Relaxed structures from a DFT study of these cases:
- an O vacancy near the interface of amorphous Al2O3 on bixbyite In2O3(001)
- an O vacancy with added 2 F near the interface of amorphous Al2O3 on bixbyite In2O3(001)

They can include metastable forms and reference structures, such as a clean host or a free molecule. Learned potentials proposed many of the starting structures, and made any amorphous part.

A periodic cell (Al44F2In48O137), relaxed in r2SCAN:
231
Lattice="10.1571 0 0 0 10.1571 0 0 0 26.5713" pbc="T T T"
O 6.495 4.043 0.112
O 1.952 4.511 0.244
O 3.879 9.474 0.353
In 2.677 7.766 0.943
In 7.875 2.701 1.109
In 0.086 4.968 1.059
In 7.596 7.756 1.136
In 0.208 9.826 1.057
In 5.289 0.579 1.246
In 2.703 2.797 1.225
In 5.338 5.44 1.249
O 9.316 1.244 2.085
O 1.201 6.439 2.131
O 6.31 9.104 2.129
O 4.2 4.039 2.221
O 4.006 6.798 2.337
O 1.721 9.171 2.403
O 3.663 1.349 2.541
O 8.743 4.142 2.47
O 6.788 6.342 2.517
O 9.073 8.662 2.461
O 6.505 1.751 2.619
O 1.373 3.643 2.673
In 7.831 0.131 3.313
In 2.656 5.253 3.308
In 0.487 7.77 3.639
In 9.979 2.683 3.669
In 5.521 7.769 3.662
In 4.921 2.69 3.756
In 2.665 0.165 3.979
In 7.8 5.238 4.048
O 4.01 8.742 4.747
O 1.355 1.718 4.823
O 6.449 3.694 4.817
O 9.113 6.822 4.788
O 6.797 9.205 4.844
O 8.746 1.284 4.859
O 3.664 4.154 4.9
O 1.738 6.371 4.872
O 9.217 4.045 5.249
O 6.329 6.454 5.23
O 1.257 9.124 5.198
O 4.104 1.35 5.271
In 0.164 0.513 6.211
In 2.694 2.721 6.216
In 7.786 2.715 6.218
In 5.232 4.915 6.231
In 0.168 5.601 6.209
In 2.683 7.796 6.202
In 7.766 7.796 6.199
In 5.238 9.985 6.195
O 6.343 1.386 7.177
O 1.28 4.068 7.195
O 4.111 6.459 7.181
O 9.195 9.138 7.157
O 6.814 4.144 7.55
O 8.751 6.381 7.536
O 3.653 9.226 7.532
O 1.728 1.299 7.575
O 9.125 1.748 7.63
O 1.357 6.836 7.635
O 6.424 8.779 7.608
O 4.036 3.681 7.666
In 7.761 0.193 8.385
In 2.701 5.266 8.419
In 0.508 2.725 8.747
In 4.878 7.815 8.732
In 9.978 7.813 8.738
In 5.585 2.728 8.77
In 2.699 0.189 9.097
In 7.792 5.27 9.079
O 6.438 6.848 9.783
O 4.03 1.76 9.926
O 9.134 3.69 9.86
O 1.355 8.783 9.878
O 8.753 9.255 9.9
O 6.805 1.303 9.951
O 1.733 4.153 9.967
O 3.656 6.402 9.955
O 1.266 1.398 10.343
O 6.384 4.086 10.295
O 9.234 6.467 10.304
O 4.116 9.176 10.307
In 7.748 7.851 11.214
In 5.204 0.565 11.33
In 2.688 2.719 11.33
In 7.794 2.737 11.272
In 0.183 4.918 11.277
In 5.275 5.63 11.268
In 2.719 7.84 11.292
In 0.144 10.034 11.283
O 4.142 4.061 12.17
O 6.314 9.183 12.218
O 1.279 6.454 12.342
O 9.19 1.406 12.37
O 6.871 6.42 12.494
O 8.802 4.132 12.607
O 9.123 8.811 12.598
O 1.718 9.225 12.639
O 6.426 1.887 12.68
O 4.068 6.89 12.685
O 3.604 1.311 12.825
O 1.395 3.689 12.764
In 7.706 0.15 13.416
In 2.765 5.31 13.433
In 4.834 2.726 13.846
In 0.458 7.815 13.764
In 10.027 2.749 13.914
In 5.583 7.738 13.911
In 8.048 5.421 14.042
In 2.566 0.062 14.302
O 3.973 4.35 14.837
O 8.998 7.088 14.812
O 7.003 8.99 14.888
O 4.21 9.056 14.933
O 6.379 6.036 15.029
O 1.05 1.422 15.067
O 8.672 1.131 15.208
O 5.766 1.3 15.225
F 6.78 3.524 15.281
O 9.335 4.186 15.313
O 2.138 6.303 15.301
O 1.1 8.94 15.449
Al 7.245 1.891 15.88
Al 8.034 8.082 15.942
Al 4.77 0.122 16.079
Al 10.145 0.183 16.097
O 3.31 1.117 16.238
O 1.647 3.864 16.339
Al 5.861 4.975 16.329
Al 3.142 4.997 16.368
F 4.622 6.231 16.637
Al 1.919 2.104 16.721
Al 0.096 4.769 16.698
Al 1.579 7.242 16.728
O 9.117 9.1 16.939
O 4.662 3.857 17.108
O 10.121 6.516 17.157
O 7.061 7.581 17.32
O 7.385 4.884 17.392
O 0.632 1.084 17.529
O 7.326 2.006 17.613
O 5.558 9.868 17.575
O 2.51 5.953 17.806
O 1.412 8.47 18.047
O 9.754 3.947 18.29
Al 7.965 3.497 18.384
Al 7.614 6.325 18.387
Al 9.81 8.173 18.386
O 2.413 2.767 18.479
Al 4.152 3.139 18.583
Al 5.808 8.232 18.551
Al 6.483 0.76 18.754
O 4.081 7.923 18.951
Al 0.742 0.718 19.274
O 4.98 1.752 19.405
Al 1.075 3.602 19.362
Al 3.258 6.16 19.435
O 6.215 6.567 19.385
Al 2.562 8.681 19.37
O 8.893 6.963 19.471
O 6.788 9.336 19.592
O 9.711 9.556 19.619
O 6.921 3.862 19.728
O 4.265 4.538 19.652
O 2.432 0.241 19.773
O 7.662 1.374 20.091
O 0.266 2.204 20.169
O 1.877 4.838 20.35
O 2.066 7.313 20.354
Al 5.924 5.282 20.57
Al 8.2 9.812 20.677
Al 3.912 0.987 20.794
Al 6.476 2.533 20.935
O 4.262 6.234 21.223
Al 8.542 6.769 21.268
Al 3.67 4.233 21.44
O 3.084 2.462 21.523
Al 9.254 2.25 21.583
O 7.284 5.655 21.728
Al 1.637 6.159 21.695
O 5.512 1.202 21.761
O 5.433 3.923 21.787
O 7.878 8.356 21.817
O 3.722 9.472 21.782
O 9.162 0.519 22.033
O 10.024 6.097 22.025
O 7.75 2.935 22.116
Al 3.977 7.697 22.198
O 0.145 3.367 22.533
Al 1.826 2.829 22.834
O 2.511 4.655 22.771
O 1.488 0.947 22.944
O 2.396 7.337 22.898
Al 6.915 4.232 23.077
Al 2.927 10.127 23.218
Al 0.001 0.058 23.406
Al 9.928 4.931 23.42
Al 6.929 8.282 23.358
Al 5.721 1.174 23.498
O 5.204 7.733 23.495
O 0.101 8.552 23.958
O 6.893 10.01 23.996
O 4.1 0.899 24.138
O 6.151 2.723 24.169
O 8.405 4.652 24.179
O 6.103 5.386 24.167
O 7.935 7.356 24.444
O 1.674 3.103 24.616
O 0.839 5.848 24.57
Al 1.746 7.698 24.567
O 2.474 9.35 24.681
O 9.496 1.038 24.793
Al 4.819 6.363 24.893
Al 2.326 4.836 25.114
O 4.109 4.59 25.331
Al 7.468 5.772 25.275
Al 7.925 0.347 25.38
Al 9.435 7.755 25.394
O 3.133 6.82 25.464
Al 0.469 2.233 25.585
Al 5.272 3.278 25.58
Al 3.226 0.472 25.76
O 6.014 6.74 26.289
O 0.864 8.057 26.33
O 8.604 9.138 26.307
O 4.226 2.012 26.436
O 1.593 1.161 26.547
O 6.948 1.177 26.521
O 8.782 6.329 26.547
O 9.591 3.223 26.552

A periodic cell (Al44F2In48O137), relaxed in r2SCAN:
231
Lattice="10.1571 0 0 0 10.1571 0 0 0 26.5713" pbc="T T T"
O 6.493 4.045 0.121
O 1.964 4.522 0.267
O 3.883 9.481 0.346
In 2.678 7.779 0.952
In 7.877 2.704 1.115
In 0.087 4.968 1.083
In 7.603 7.765 1.141
In 0.212 9.842 1.063
In 5.292 0.583 1.248
In 2.705 2.795 1.238
In 5.348 5.444 1.26
O 9.313 1.252 2.083
O 1.201 6.448 2.133
O 6.309 9.106 2.129
O 4.201 4.041 2.224
O 4.007 6.8 2.332
O 1.72 9.178 2.403
O 3.66 1.344 2.541
O 8.737 4.146 2.474
O 6.794 6.35 2.52
O 9.074 8.67 2.462
O 6.503 1.751 2.619
O 1.365 3.646 2.675
In 7.823 0.129 3.32
In 2.656 5.253 3.313
In 0.478 7.769 3.646
In 9.972 2.683 3.678
In 5.519 7.769 3.668
In 4.912 2.682 3.762
In 2.66 0.16 3.988
In 7.789 5.235 4.057
O 3.998 8.729 4.747
O 1.344 1.708 4.817
O 6.437 3.689 4.814
O 9.101 6.82 4.791
O 6.786 9.197 4.85
O 8.736 1.278 4.854
O 3.652 4.142 4.898
O 1.726 6.363 4.871
O 9.2 4.038 5.25
O 6.313 6.445 5.231
O 1.246 9.114 5.199
O 4.091 1.337 5.272
In 0.147 0.499 6.209
In 2.677 2.708 6.221
In 7.764 2.704 6.217
In 5.214 4.903 6.236
In 0.153 5.592 6.215
In 2.67 7.779 6.208
In 7.748 7.784 6.21
In 5.22 9.966 6.208
O 6.325 1.37 7.165
O 1.262 4.054 7.183
O 4.093 6.44 7.186
O 9.178 9.126 7.164
O 6.789 4.13 7.547
O 8.727 6.363 7.537
O 3.636 9.2 7.531
O 1.702 1.282 7.566
O 9.102 1.734 7.613
O 1.338 6.822 7.637
O 6.404 8.755 7.626
O 4.016 3.666 7.664
In 7.742 0.188 8.39
In 2.684 5.247 8.435
In 0.463 2.715 8.736
In 9.955 7.795 8.744
In 5.561 2.71 8.774
In 4.86 7.773 8.753
In 2.664 0.154 9.083
In 7.762 5.248 9.084
O 6.413 6.81 9.825
O 6.786 1.302 9.932
O 3.994 1.715 9.897
O 9.08 3.661 9.859
O 1.672 4.127 9.94
O 1.327 8.758 9.889
O 8.735 9.252 9.912
O 3.642 6.372 9.969
O 1.217 1.362 10.317
O 6.351 4.067 10.298
O 9.199 6.457 10.301
O 4.079 9.138 10.298
In 7.725 7.853 11.207
In 5.185 0.516 11.286
In 2.622 2.665 11.294
In 7.736 2.755 11.335
In 0.144 4.894 11.262
In 2.693 7.803 11.293
In 0.124 10.015 11.303
In 5.292 5.578 11.361
O 3.988 4.049 12.059
O 6.269 9.142 12.212
O 1.233 6.434 12.327
O 9.176 1.395 12.399
O 6.406 1.707 12.633
O 8.82 4.161 12.608
O 6.849 6.551 12.584
O 9.105 8.788 12.622
O 1.344 3.635 12.741
O 4.039 6.86 12.706
O 1.69 9.185 12.659
O 3.58 1.281 12.802
F 6.27 4.202 13.223
In 7.683 0.115 13.399
In 2.715 5.25 13.359
In 4.851 2.733 13.738
In 0.409 7.756 13.778
In 9.995 2.757 13.915
In 5.532 7.777 13.907
In 7.892 5.403 14.039
In 2.559 0.065 14.278
O 3.792 4.202 14.804
O 8.932 7.033 14.871
O 6.969 9.003 14.917
O 4.174 9.058 14.995
O 1.051 1.412 15.085
O 8.683 1.074 15.24
O 5.753 1.332 15.236
O 2.129 6.281 15.237
O 9.289 4.206 15.309
O 6.171 6.1 15.251
F 6.845 3.485 15.505
O 1.113 8.897 15.453
Al 7.258 1.794 15.927
Al 8.006 8.093 15.961
Al 4.764 0.153 16.098
Al 10.155 0.16 16.105
O 3.317 1.143 16.292
Al 3.035 4.922 16.256
O 1.568 3.87 16.402
Al 6.065 4.834 16.398
Al 1.899 2.094 16.722
Al 0.024 4.784 16.706
Al 1.668 7.306 16.656
O 9.142 9.064 16.953
O 4.651 4.108 17.13
O 0.105 6.51 17.207
O 7.066 7.594 17.366
O 0.627 1.08 17.543
O 7.505 4.897 17.473
O 2.852 6.111 17.626
O 5.607 9.909 17.58
O 7.35 2.009 17.651
O 1.477 8.502 18.026
O 9.774 3.936 18.318
Al 7.636 6.355 18.446
Al 9.887 8.146 18.381
O 2.452 2.792 18.459
Al 8.025 3.466 18.462
Al 4.174 3.197 18.563
Al 5.858 8.29 18.581
Al 6.506 0.795 18.781
O 4.147 7.992 18.969
Al 0.761 0.713 19.283
O 5.004 1.802 19.387
Al 1.101 3.597 19.352
Al 3.338 6.205 19.392
O 6.227 6.591 19.413
Al 2.611 8.72 19.356
O 8.934 6.974 19.488
O 6.819 9.383 19.624
O 9.751 9.542 19.627
O 6.934 3.884 19.75
O 4.294 4.561 19.664
O 2.462 0.274 19.769
O 7.713 1.419 20.106
O 0.301 2.203 20.173
O 1.885 4.896 20.244
O 2.115 7.332 20.308
Al 5.952 5.314 20.609
Al 8.248 9.825 20.688
Al 3.93 1.019 20.784
Al 6.497 2.564 20.957
O 4.299 6.263 21.221
Al 8.583 6.788 21.288
Al 3.706 4.25 21.432
O 3.105 2.49 21.511
Al 9.27 2.261 21.579
Al 1.671 6.172 21.649
O 7.323 5.674 21.743
O 5.53 1.229 21.753
O 5.457 3.949 21.807
O 7.908 8.372 21.822
O 3.746 9.499 21.775
O 9.194 0.532 22.036
O 10.065 6.116 22.02
O 7.771 2.947 22.137
Al 3.999 7.723 22.198
O 0.158 3.39 22.511
O 2.501 4.686 22.692
Al 1.838 2.863 22.82
O 1.51 0.98 22.949
O 2.409 7.359 22.87
Al 6.949 4.242 23.103
Al 2.948 10.153 23.21
Al 0.028 0.08 23.416
Al 9.968 4.951 23.419
Al 6.949 8.3 23.361
Al 5.739 1.192 23.496
O 5.225 7.75 23.496
O 0.118 8.572 23.957
O 6.913 10.03 23.988
O 4.119 0.922 24.134
O 6.17 2.739 24.175
O 8.441 4.676 24.184
O 6.132 5.404 24.173
O 7.956 7.377 24.447
Al 1.762 7.711 24.548
O 1.672 3.16 24.601
O 0.865 5.879 24.57
O 2.497 9.361 24.665
O 9.509 1.063 24.79
Al 4.839 6.371 24.895
Al 2.338 4.88 25.158
O 4.119 4.597 25.306
Al 7.494 5.797 25.279
Al 7.94 0.365 25.381
Al 9.456 7.776 25.401
O 3.143 6.821 25.453
Al 0.482 2.265 25.579
Al 5.277 3.283 25.585
Al 3.236 0.484 25.757
O 6.027 6.747 26.293
O 0.884 8.08 26.326
O 8.619 9.156 26.308
O 4.23 2.021 26.436
O 1.604 1.183 26.53
O 6.951 1.187 26.516
O 9.597 3.238 26.555
O 8.799 6.348 26.551

A periodic cell (Al44F2In48O137), relaxed in r2SCAN:
231
Lattice="10.1571 0 0 0 10.1571 0 0 0 26.5713" pbc="T T T"
O 6.476 4.026 0.142
O 1.958 4.523 0.261
O 3.879 9.486 0.35
In 2.681 7.777 0.945
In 7.873 2.697 1.117
In 0.083 4.966 1.075
In 7.599 7.764 1.136
In 0.213 9.84 1.059
In 5.291 0.583 1.248
In 2.702 2.796 1.23
In 5.348 5.441 1.262
O 9.315 1.246 2.096
O 1.198 6.444 2.136
O 6.308 9.104 2.136
O 4.195 4.043 2.232
O 4.006 6.801 2.337
O 1.719 9.175 2.408
O 3.659 1.347 2.546
O 8.738 4.141 2.481
O 6.795 6.348 2.527
O 9.073 8.665 2.466
O 6.502 1.747 2.63
O 1.367 3.64 2.678
In 7.826 0.126 3.323
In 2.653 5.251 3.313
In 0.479 7.767 3.645
In 9.975 2.679 3.68
In 5.519 7.767 3.669
In 4.912 2.684 3.763
In 2.661 0.159 3.988
In 7.79 5.23 4.059
O 1.346 1.707 4.832
O 6.44 3.684 4.83
O 9.106 6.815 4.803
O 4.002 8.729 4.757
O 8.74 1.274 4.87
O 3.653 4.144 4.909
O 1.728 6.361 4.879
O 6.79 9.196 4.857
O 6.317 6.443 5.239
O 1.248 9.114 5.207
O 4.097 1.339 5.28
O 9.205 4.035 5.261
In 0.152 0.498 6.222
In 2.682 2.707 6.226
In 7.774 2.699 6.231
In 5.219 4.902 6.242
In 0.157 5.589 6.22
In 2.67 7.78 6.213
In 7.755 7.782 6.211
In 5.227 9.969 6.209
O 6.335 1.364 7.189
O 1.262 4.049 7.205
O 4.097 6.442 7.197
O 9.184 9.121 7.178
O 3.641 9.206 7.543
O 1.714 1.282 7.583
O 9.111 1.73 7.644
O 6.797 4.126 7.564
O 8.73 6.361 7.556
O 1.338 6.818 7.646
O 6.411 8.753 7.627
O 4.022 3.665 7.675
In 7.752 0.17 8.404
In 2.679 5.243 8.432
In 4.865 7.791 8.75
In 0.494 2.703 8.763
In 5.568 2.706 8.779
In 9.95 7.783 8.76
In 2.677 0.161 9.104
In 7.771 5.247 9.097
O 6.416 6.825 9.839
O 4.013 1.728 9.924
O 9.111 3.659 9.878
O 1.33 8.755 9.882
O 8.722 9.219 9.934
O 6.79 1.282 9.959
O 1.71 4.128 9.981
O 3.636 6.375 9.964
O 6.367 4.064 10.31
O 9.195 6.435 10.338
O 4.094 9.145 10.315
O 1.248 1.363 10.355
In 5.198 0.528 11.321
In 2.674 2.683 11.337
In 7.769 2.714 11.295
In 0.139 4.87 11.307
In 5.245 5.601 11.286
In 2.688 7.808 11.294
In 7.727 7.808 11.27
In 0.118 9.999 11.302
O 4.136 4.017 12.165
O 6.291 9.145 12.246
O 1.246 6.416 12.339
O 9.163 1.374 12.38
O 8.736 4.118 12.648
O 6.804 6.389 12.601
O 9.105 8.767 12.641
O 1.689 9.185 12.634
O 6.406 1.827 12.681
O 4.043 6.869 12.693
O 3.626 1.27 12.813
O 1.34 3.632 12.756
In 7.684 0.138 13.44
In 2.747 5.245 13.377
In 0.429 7.746 13.788
In 4.87 2.641 13.903
In 9.971 2.713 13.95
In 5.536 7.742 13.946
In 7.922 5.381 14.113
In 2.589 0.045 14.249
O 3.823 4.182 14.802
O 8.966 6.992 14.876
O 7.023 8.947 14.901
O 4.198 9.049 14.996
O 1.087 1.387 15.05
F 6.684 3.59 15.106
O 8.769 1.047 15.215
O 6.172 6.087 15.25
O 2.21 6.271 15.23
O 5.869 1.217 15.294
O 9.282 4.168 15.337
O 1.232 8.875 15.412
Al 8.04 8.063 15.982
Al 0.088 0.094 16.084
Al 4.734 0.136 16.134
O 3.365 1.242 16.156
Al 7.354 1.468 16.16
Al 3.074 4.911 16.272
O 1.584 3.867 16.365
Al 6.101 4.742 16.354
Al 1.924 2.105 16.691
Al 0.04 4.761 16.717
Al 1.732 7.283 16.661
O 9.34 8.886 16.853
O 4.644 4.137 17.113
O 0.19 6.464 17.215
F 7.676 0.273 17.427
O 7.528 5.014 17.418
O 7.04 7.704 17.397
O 0.681 1.051 17.511
O 6.99 2.46 17.551
O 2.869 6.098 17.63
O 5.302 9.912 17.725
O 1.538 8.495 18.018
O 9.77 3.918 18.308
O 2.478 2.803 18.427
Al 7.98 3.586 18.45
Al 7.589 6.431 18.448
Al 9.958 8.086 18.374
Al 4.204 3.231 18.56
Al 5.794 8.337 18.649
Al 6.494 0.827 18.713
O 4.117 7.921 19.051
Al 0.77 0.698 19.262
Al 1.113 3.587 19.337
O 5.026 1.876 19.433
Al 3.309 6.198 19.403
Al 2.613 8.717 19.392
O 6.234 6.661 19.473
O 8.943 6.961 19.47
O 9.745 9.531 19.581
O 4.298 4.589 19.666
O 6.72 9.452 19.698
O 2.473 0.278 19.771
O 6.956 4.008 19.782
O 7.735 1.5 19.983
O 0.331 2.19 20.155
O 1.887 4.887 20.241
O 2.052 7.327 20.312
Al 5.948 5.359 20.641
Al 8.227 9.842 20.638
Al 3.954 1.034 20.782
Al 6.484 2.594 20.9
O 4.27 6.254 21.26
Al 8.581 6.792 21.277
Al 3.705 4.262 21.44
Al 9.26 2.279 21.527
O 3.109 2.493 21.522
O 5.554 1.238 21.744
Al 1.662 6.172 21.657
O 5.454 3.962 21.812
O 7.308 5.717 21.796
O 7.927 8.384 21.804
O 3.747 9.501 21.78
O 9.169 0.55 21.989
O 10.057 6.113 22.018
O 7.761 2.953 22.1
Al 3.997 7.728 22.215
O 0.147 3.391 22.485
O 2.483 4.687 22.698
Al 1.823 2.862 22.806
O 1.492 0.979 22.94
O 2.403 7.365 22.875
Al 6.947 4.236 23.096
Al 2.938 0.01 23.203
Al 6.96 8.294 23.337
Al 10.153 0.091 23.381
Al 9.964 4.946 23.409
Al 5.746 1.194 23.482
O 5.235 7.74 23.501
O 0.115 8.591 23.953
O 6.911 10.022 23.982
O 4.118 0.934 24.123
O 6.184 2.731 24.18
O 8.444 4.663 24.185
O 6.132 5.382 24.197
O 7.96 7.377 24.44
Al 1.763 7.723 24.546
O 1.647 3.163 24.591
O 0.854 5.887 24.57
O 2.506 9.366 24.661
O 9.492 1.066 24.772
Al 4.841 6.369 24.896
Al 2.326 4.877 25.143
O 4.106 4.594 25.3
Al 7.505 5.799 25.267
Al 7.932 0.358 25.375
Al 9.459 7.779 25.391
O 3.145 6.827 25.456
Al 0.468 2.257 25.568
Al 5.275 3.287 25.574
Al 3.24 0.486 25.748
O 6.029 6.746 26.299
O 0.886 8.085 26.325
O 8.62 9.154 26.308
O 4.228 2.021 26.434
O 1.598 1.183 26.525
O 6.954 1.17 26.528
O 8.799 6.346 26.549
O 9.594 3.227 26.564

A periodic cell (Al44F2In48O137, charge +2), relaxed in r2SCAN:
231
Lattice="10.1571 0 0 0 10.1571 0 0 0 26.5713" pbc="T T T"
O 1.621 1.08 0
O 6.656 4.13 0.056
O 2.184 4.511 0.146
O 3.92 9.379 0.317
In 0.18 4.958 1.021
In 2.66 7.739 0.957
In 0.217 9.792 1.07
In 2.762 2.733 1.218
In 7.95 2.714 1.15
In 5.318 5.424 1.223
In 7.631 7.728 1.193
In 5.3 0.518 1.276
O 9.337 1.239 2.061
O 1.234 6.409 2.097
O 6.34 9.085 2.144
O 4.257 3.979 2.2
O 4.009 6.766 2.324
O 1.74 9.137 2.4
O 3.697 1.298 2.546
O 8.814 4.16 2.461
O 6.78 6.303 2.51
O 9.104 8.651 2.474
O 6.542 1.738 2.594
O 1.402 3.64 2.569
In 7.858 0.125 3.34
In 2.702 5.223 3.314
In 10.025 2.69 3.67
In 0.514 7.748 3.655
In 5.539 7.741 3.682
In 4.963 2.66 3.77
In 2.69 0.142 3.997
In 7.826 5.226 4.05
O 4.03 8.72 4.744
O 8.788 1.286 4.848
O 1.392 1.725 4.799
O 6.484 3.679 4.813
O 1.76 6.356 4.848
O 9.133 6.811 4.785
O 6.817 9.191 4.846
O 3.695 4.132 4.883
O 9.253 4.037 5.236
O 6.358 6.438 5.229
O 1.279 9.117 5.197
O 4.129 1.333 5.27
In 0.19 0.51 6.216
In 2.724 2.71 6.226
In 7.817 2.711 6.227
In 5.261 4.905 6.239
In 0.189 5.591 6.219
In 2.706 7.783 6.209
In 7.79 7.787 6.21
In 5.263 9.974 6.209
O 6.371 1.38 7.175
O 1.308 4.06 7.193
O 4.134 6.45 7.179
O 9.219 9.134 7.159
O 8.774 6.372 7.539
O 3.673 9.219 7.531
O 1.75 1.292 7.566
O 9.152 1.745 7.628
O 6.841 4.139 7.55
O 1.377 6.828 7.627
O 6.447 8.769 7.613
O 4.063 3.675 7.658
In 7.784 0.191 8.391
In 2.725 5.26 8.424
In 4.897 7.811 8.738
In 10.001 7.808 8.742
In 0.528 2.726 8.752
In 5.609 2.723 8.773
In 2.72 0.188 9.097
In 7.813 5.267 9.086
O 6.456 6.846 9.796
O 4.048 1.765 9.93
O 9.155 3.691 9.868
O 1.373 8.783 9.878
O 8.772 9.253 9.907
O 6.826 1.303 9.953
O 1.751 4.155 9.973
O 3.676 6.401 9.956
O 1.286 1.399 10.34
O 6.399 4.086 10.299
O 9.251 6.468 10.312
O 4.134 9.178 10.307
In 7.761 7.849 11.217
In 5.221 0.569 11.326
In 2.701 2.723 11.334
In 7.812 2.742 11.275
In 0.203 4.921 11.285
In 5.289 5.63 11.27
In 2.734 7.844 11.289
In 0.158 10.039 11.277
O 4.154 4.068 12.188
O 6.328 9.185 12.22
O 9.211 1.409 12.371
O 1.299 6.458 12.351
O 6.884 6.418 12.515
O 8.82 4.141 12.623
O 9.129 8.809 12.607
O 1.729 9.237 12.64
O 6.443 1.89 12.683
O 4.083 6.901 12.684
O 3.616 1.324 12.835
O 1.421 3.698 12.786
In 7.721 0.168 13.408
In 2.795 5.319 13.446
In 0.471 7.828 13.742
In 4.85 2.742 13.838
In 10.04 2.755 13.914
In 5.58 7.771 13.9
In 8.054 5.422 14.059
In 2.571 0.082 14.299
O 4.073 4.419 14.866
O 9.025 7.097 14.852
O 7.017 9.004 14.876
O 4.211 9.085 14.946
O 1.052 1.419 15.082
O 6.412 6.109 15.066
O 8.673 1.144 15.213
O 5.765 1.329 15.239
F 6.77 3.557 15.265
O 9.333 4.179 15.334
O 2.161 6.308 15.311
O 1.099 8.924 15.457
Al 7.252 1.919 15.879
Al 8.012 8.095 15.953
Al 4.76 0.159 16.089
Al 10.137 0.199 16.104
O 3.301 1.138 16.281
O 1.663 3.878 16.342
Al 5.811 4.972 16.28
Al 3.142 5.024 16.386
Al 1.908 2.12 16.744
Al 0.105 4.759 16.709
F 4.618 6.259 16.672
Al 1.556 7.312 16.669
O 9.102 9.116 16.944
O 4.625 3.885 17.139
O 10.127 6.521 17.124
O 7.045 7.615 17.337
O 7.349 4.898 17.384
O 0.607 1.113 17.544
O 7.321 2.043 17.614
O 5.551 9.901 17.581
O 2.494 5.984 17.834
O 1.376 8.512 18.015
O 9.752 3.993 18.33
Al 7.95 3.533 18.391
Al 7.565 6.331 18.38
Al 9.779 8.225 18.401
O 2.37 2.817 18.527
Al 5.81 8.282 18.548
Al 4.114 3.174 18.609
Al 6.474 0.799 18.748
O 4.077 7.968 18.939
Al 0.719 0.766 19.292
Al 2.547 8.741 19.298
O 4.97 1.796 19.417
Al 1.054 3.641 19.44
Al 3.337 6.25 19.42
O 6.191 6.599 19.411
O 8.859 6.977 19.463
O 6.782 9.372 19.595
O 9.699 9.589 19.644
O 6.911 3.919 19.744
O 4.208 4.576 19.681
O 2.419 0.276 19.758
O 7.643 1.413 20.085
O 0.24 2.234 20.217
O 2.024 7.358 20.254
O 1.825 4.827 20.563
Al 5.865 5.296 20.575
Al 8.175 9.863 20.68
Al 3.89 1.011 20.786
Al 6.457 2.553 20.921
O 4.236 6.275 21.222
Al 8.419 6.796 21.247
O 3.044 2.456 21.519
Al 3.611 4.253 21.501
Al 9.253 2.286 21.638
Al 1.446 6.332 21.552
O 5.497 1.204 21.755
O 5.397 3.925 21.785
O 7.158 5.714 21.809
O 7.843 8.394 21.819
O 3.686 9.467 21.776
O 9.898 6.123 22.014
O 9.114 0.55 22.065
O 7.735 2.987 22.106
Al 3.92 7.709 22.194
O 0.16 3.385 22.615
O 2.301 7.301 22.826
Al 1.853 2.786 22.9
O 1.452 0.914 22.953
Al 6.813 4.216 23.074
O 2.74 4.487 23.051
Al 2.897 10.115 23.21
Al 10.117 0.042 23.415
Al 9.83 4.943 23.424
Al 6.936 8.315 23.362
Al 5.691 1.161 23.483
O 5.188 7.792 23.491
O 0.033 8.525 23.96
O 6.878 10.021 24.02
O 4.082 0.863 24.142
O 6.13 2.717 24.147
O 8.272 4.677 24.171
O 5.87 5.329 24.257
O 0.821 5.776 24.535
O 7.838 7.304 24.471
Al 1.685 7.635 24.54
O 1.728 2.981 24.679
O 2.475 9.27 24.65
O 9.489 1.02 24.825
Al 2.416 4.764 24.908
Al 4.856 6.653 24.908
O 3.136 6.727 25.333
Al 7.902 0.372 25.403
Al 7.398 5.685 25.402
Al 9.362 7.745 25.402
Al 0.506 2.16 25.608
O 4.228 4.473 25.558
Al 5.444 3.098 25.705
Al 3.235 0.389 25.753
O 6 6.791 26.316
O 0.85 7.998 26.302
O 8.561 9.146 26.326
O 6.908 1.323 26.456
O 4.272 1.914 26.466
O 9.689 3.245 26.547
O 8.777 6.313 26.557
